Relaxed structures from a DFT study of the aqueous cleavage of the Sn-O bond of Sn(OH)3-OSn(OH)2CH3 (a cluster model of a tin-oxo resist) by OH⁻; 3 further explicit waters, hydrolysis

They can include metastable forms and fragments. Learned potentials proposed many of the starting structures.

The reactants' complex (1 C, 15 H, 10 O and 2 Sn atoms, charge -1, singlet), relaxed in B3LYP-D4 in a continuum of water:
28
pbc="F F F"
C 0.859 3.812 -1.05
Sn -0.184 1.99 -1.335
O 0.249 0.968 -2.996
O -2.17 2.006 -1.162
O 0.159 0.531 0.058
Sn -0.706 -1.518 0.016
O -0.707 -1.446 2.082
O 1.241 -2.201 0.194
O -2.489 -0.447 -0.064
O -0.471 -1.479 -2.056
O 2.587 -0.045 1.105
O 1.18 -0.192 3.488
O -1.634 -3.356 0.022
H 1.932 3.581 -1.023
H 0.523 4.247 -0.1
H 0.619 4.473 -1.894
H 1.09 0.498 0.412
H -2.422 1.114 -0.792
H -1.569 -1.127 2.389
H 1.554 -2.509 -0.67
H -3.193 -1.015 -0.413
H -1.312 -1.707 -2.482
H 2.251 -0.041 2.032
H 2.27 -0.923 0.762
H 1.504 -0.827 4.143
H 0.46 -0.677 2.987
H 0.012 0.023 -2.783
H -1.634 -3.733 -0.871

The products' complex (1 C, 15 H, 10 O and 2 Sn atoms, charge -1, singlet), relaxed in B3LYP-D4 in a continuum of water:
28
pbc="F F F"
C -0.069 1.467 3.875
Sn 0.255 0.976 1.839
O 1.843 1.836 0.98
O -1.308 1.489 0.685
O 0.527 -0.999 1.544
Sn 0.804 -0.357 -2.181
O 1.847 1.367 -1.735
O 1.957 -1.291 -0.787
O -0.912 0.691 -1.889
O 1.432 -0.535 -4.086
O -3.345 -0.4 0.83
O -1.476 -2.388 0.222
O -0.367 -2.044 -2.29
H -0.304 2.538 3.938
H 0.845 1.235 4.437
H -0.911 0.863 4.238
H 1.107 -1.144 0.752
H -1.139 1.247 -0.265
H 1.452 2.135 -2.176
H 2.752 -0.764 -0.607
H -1.684 0.123 -2.048
H 2.085 0.154 -4.291
H -2.696 0.341 0.845
H -2.783 -1.166 0.569
H -1.127 -2.3 -0.699
H -0.8 -1.92 0.769
H 1.844 1.679 -0.001
H 0.17 -2.833 -2.465
